Relaxed structures: Pm-3m ScRh3(111) on P63/mmc AgCoO2(0001)

1 cell of ScRh3(111) on 4 of AgCoO2(0001), with [01-1] along [1-210]; the film is strained by +3.7% and +3.7% in the plane and −2.3% along its normal. The learned potential PET-MAD placed the film on the substrate, for up to three pairs of terminations. DFT then relaxed up to 6 Å on each side of the interface, with the rest of the substrate held and the rest of the film rigid, and the same atoms of each slab alone.

The interface (16 Ag, 16 Co, 32 O, 18 Rh and 6 Sc atoms), relaxed in r2SCAN+rVV10:
88
Lattice="2.8529 4.9414 0 -5.7059 0 0 0 0 50.4" pbc="T T F"
Ag -4.272 0.669 6.774
Ag -1.419 0.669 6.774
O -2.853 1.622 8.457
O 0 1.622 8.457
O -1.426 4.153 8.499
O 1.426 4.153 8.499
Co -1.428 2.477 9.399
Co 1.425 2.477 9.399
Co -2.854 0.002 9.453
Co -0.002 0.002 9.453
O -4.281 0.843 10.377
O -1.428 0.843 10.377
O -2.854 3.282 10.361
O -0.001 3.282 10.361
Ag -4.279 0.824 12.47
Ag -1.427 0.824 12.47
Ag -2.853 3.294 12.47
Ag 0 3.294 12.47
O -4.279 0.824 14.571
O -1.427 0.824 14.571
O -2.853 3.294 14.571
O 0 3.294 14.571
Co -2.853 0 15.53
Co 0 0 15.53
Co -1.426 2.471 15.53
Co 1.427 2.471 15.53
O -2.853 1.647 16.489
O 0 1.647 16.489
O -1.427 4.118 16.489
O 1.426 4.118 16.489
Ag -2.853 1.647 18.591
Ag 0 1.647 18.591
Ag -1.427 4.118 18.591
Ag 1.426 4.118 18.591
O -2.853 1.647 20.692
O 0 1.647 20.692
O -1.427 4.118 20.692
O 1.426 4.118 20.692
Co -2.853 0 21.651
Co 0 0 21.651
Co -1.426 2.471 21.651
Co 1.427 2.471 21.651
O -4.279 0.824 22.61
O -1.427 0.824 22.61
O -2.853 3.294 22.61
O 0 3.294 22.61
Ag -4.279 0.824 24.712
Ag -1.427 0.824 24.712
Ag -2.853 3.294 24.712
Ag 0 3.294 24.712
O -4.269 0.815 26.814
O -1.447 0.815 26.814
O -2.857 3.293 26.807
O -0.004 3.313 26.815
Co -1.437 2.477 27.759
Co 1.428 2.477 27.759
Co -0.005 4.94 27.823
Co 2.848 4.932 27.759
O -0.005 1.649 28.652
O -2.858 1.678 28.73
O -1.459 4.103 28.735
O 1.449 4.103 28.735
Ag -2.838 3.169 30.533
Ag 0.024 1.431 30.702
Sc 0.034 4.756 32.482
Rh -4.195 2.324 32.781
Rh -1.463 2.329 32.782
Rh -2.824 4.696 32.794
Rh -4.205 0.61 34.833
Rh -1.452 0.615 34.83
Rh 0.02 3.17 34.83
Sc -2.834 3.105 34.973
Sc 0.025 1.465 37.044
Rh -2.831 1.45 37.061
Rh -1.396 3.939 37.058
Rh 1.438 3.941 37.059
Rh -4.249 2.29 39.253
Rh -1.397 2.289 39.254
Rh -2.824 4.761 39.255
Sc 0.03 4.76 39.254
Sc -2.826 3.112 41.417
Rh -4.275 0.656 41.453
Rh -1.368 0.658 41.453
Rh 0.03 3.085 41.453
Rh -2.818 1.469 43.542
Rh -1.399 3.936 43.542
Rh 1.457 3.94 43.543
Sc 0.035 1.469 43.61

The strained slab of Pm-3m ScRh3(111) alone (18 Rh and 6 Sc atoms), relaxed in r2SCAN+rVV10:
24
Lattice="2.8529 4.9414 0 -5.7059 0 0 0 0 24" pbc="T T F"
Rh -4.252 2.291 6.598
Rh -1.421 2.296 6.598
Rh -2.831 4.742 6.598
Sc 0.023 4.758 6.57
Rh -4.241 0.622 8.706
Rh -1.437 0.623 8.704
Sc -2.841 3.107 8.714
Rh 0.014 3.135 8.706
Rh -2.842 1.466 10.886
Sc 0.014 1.461 10.916
Rh -1.42 3.927 10.885
Rh 1.444 3.926 10.886
Rh -4.261 2.287 13.095
Rh -1.408 2.287 13.096
Rh -2.836 4.758 13.096
Sc 0.018 4.758 13.095
Rh -4.287 0.653 15.294
Rh -1.38 0.655 15.295
Sc -2.838 3.11 15.259
Rh 0.019 3.082 15.294
Rh -2.83 1.466 17.383
Rh -1.411 3.933 17.384
Rh 1.445 3.938 17.384
Sc 0.023 1.467 17.452
